Relaxed point defects in HfFeAl (Imma)

Each is one defect in a periodic cell, named by the atoms that it adds and removes. Nearby atoms may have rearranged, and its site needn't be the most stable one. Unless it was free, the lattice is the bulk crystal's, which may come from another functional.

One Hf vacancy (Al16Fe16Hf15, net moment 24.8 μB), relaxed in r2SCAN:
47
Lattice="0 -10.1632 0 5.175 5.0816 7.1397 -5.175 -5.0816 7.1397" pbc="T T T"
Fe 0 -7.622 0.026
Fe 0 -5.093 0.017
Fe 0 -2.53 0.017
Fe 0 -0.001 0.026
Hf 0 -6.419 2.693
Hf 0 -1.204 2.693
Fe -2.585 -5.085 3.573
Fe 2.585 -5.085 3.573
Fe -2.585 -2.538 3.573
Fe 2.585 -2.538 3.573
Hf 0 -3.811 4.501
Al -3.88 -11.438 5.371
Al -3.88 -6.348 5.371
Al -1.295 -6.348 5.359
Al 1.295 -6.348 5.359
Al 3.88 -6.348 5.371
Al -1.295 -1.275 5.359
Al 1.295 -1.275 5.359
Al 3.88 -1.275 5.371
Hf -2.475 -8.893 6.129
Hf 2.475 1.27 6.129
Hf -2.579 -3.811 6.211
Hf 2.579 -3.811 6.211
Fe 0 -5.067 7.126
Fe 0 -2.556 7.126
Fe 0 -7.56 7.183
Fe 0 -0.062 7.183
Hf -2.607 -11.425 8.071
Hf -2.607 -6.36 8.071
Hf 2.607 -6.36 8.071
Hf 2.607 -1.262 8.071
Al -3.88 -8.893 8.918
Al -1.295 -8.893 8.919
Al -3.862 -3.811 8.942
Al -1.287 -3.811 8.902
Al 1.287 -3.811 8.902
Al 3.862 -3.811 8.942
Al 1.295 1.27 8.919
Al 3.88 1.27 8.918
Hf 0 -6.357 9.78
Hf 0 -1.265 9.78
Fe -2.516 -5.1 10.686
Fe 2.516 -5.1 10.686
Fe -2.516 -2.523 10.686
Fe 2.516 -2.523 10.686
Hf 0 -8.893 11.653
Hf 0 -3.811 11.662

One Fe vacancy (Al16Fe15Hf16, net moment 20.8 μB), relaxed in r2SCAN:
47
Lattice="0 -10.1632 0 5.175 5.0816 7.1397 -5.175 -5.0816 7.1397" pbc="T T T"
Fe 0 -7.592 0.012
Fe 0 -5.082 0
Hf 0 -6.367 2.632
Hf 0 -1.315 2.677
Fe -2.569 -10.158 3.557
Fe -2.587 -7.622 3.57
Fe -2.587 -2.541 3.57
Fe 2.587 -2.541 3.57
Fe 2.569 0.005 3.557
Fe 2.587 2.541 3.57
Hf 0 -8.898 4.472
Hf 0 -3.82 4.495
Al -3.877 -11.423 5.35
Al -1.291 -11.428 5.353
Al -1.294 -6.355 5.352
Al 1.294 -6.355 5.352
Al -3.881 -6.335 5.391
Al 3.881 -6.335 5.391
Al 1.291 -1.264 5.353
Al 3.877 -1.26 5.35
Hf -2.583 -8.881 6.209
Hf -2.535 -3.791 6.196
Hf 2.535 -3.791 6.196
Hf 2.583 1.282 6.209
Fe 0 -7.635 7.132
Fe 0 -5.082 7.14
Fe 0 -2.528 7.148
Fe 0 0 7.14
Hf -2.583 -11.445 8.071
Hf -2.535 -6.372 8.084
Hf 2.535 -6.372 8.084
Hf 2.583 -1.282 8.071
Al -3.877 -8.903 8.929
Al -1.291 -8.899 8.926
Al -3.881 -3.828 8.889
Al -1.294 -3.808 8.927
Al 1.294 -3.808 8.927
Al 3.881 -3.828 8.889
Al 1.291 1.264 8.926
Al 3.877 1.26 8.929
Hf 0 -6.343 9.784
Hf 0 -1.266 9.807
Fe -2.569 -10.169 10.723
Fe 2.569 -0.005 10.723
Hf 0 -8.848 11.603
Hf 0 -3.797 11.648
Fe 0 -2.571 14.267

One Al vacancy (Al15Fe16Hf16, net moment 23.1 μB), relaxed in r2SCAN:
47
Lattice="0 -10.1632 0 5.175 5.0816 7.1397 -5.175 -5.0816 7.1397" pbc="T T T"
Al -1.228 -8.893 1.792
Al -1.293 -3.811 1.783
Al 1.294 -3.811 1.785
Hf 0.004 -6.347 2.648
Hf 0.004 -1.276 2.648
Fe 2.529 -7.624 3.521
Fe 2.529 0.002 3.521
Fe -2.578 -10.161 3.566
Fe -2.578 -7.625 3.566
Fe 2.584 -5.079 3.57
Fe 2.584 -2.544 3.57
Hf -0.01 -8.893 4.514
Hf -0.002 -3.811 4.5
Al -3.881 -11.436 5.354
Al -1.294 -6.352 5.355
Al 1.293 -6.354 5.355
Al -3.881 -6.35 5.354
Al -1.294 -1.27 5.355
Al 1.293 -1.268 5.355
Al 3.881 -1.27 5.355
Al 3.881 3.811 5.355
Hf -2.586 -8.893 6.21
Hf -2.577 -3.811 6.195
Hf 2.581 -3.811 6.211
Hf 2.585 1.27 6.201
Fe -5.172 -10.161 7.14
Fe -5.172 -7.625 7.14
Fe 0.004 -7.621 7.14
Fe -0.009 -5.079 7.143
Fe -0.009 -2.543 7.143
Fe 0.004 -0.001 7.14
Fe -5.116 -12.706 7.189
Fe -5.116 -5.08 7.189
Hf -2.592 -11.428 8.061
Hf -2.592 -6.357 8.061
Hf 2.593 -6.348 8.073
Hf 2.593 -1.274 8.073
Al -1.295 -8.893 8.926
Al -1.359 -3.811 8.917
Al 1.294 -3.811 8.925
Al 1.294 1.27 8.925
Hf -0.006 -6.348 9.777
Hf -0.006 -1.274 9.777
Fe 2.583 -7.621 10.709
Fe 2.583 -0.001 10.709
Hf 0.002 -8.893 11.649
Hf 0.007 -3.811 11.638
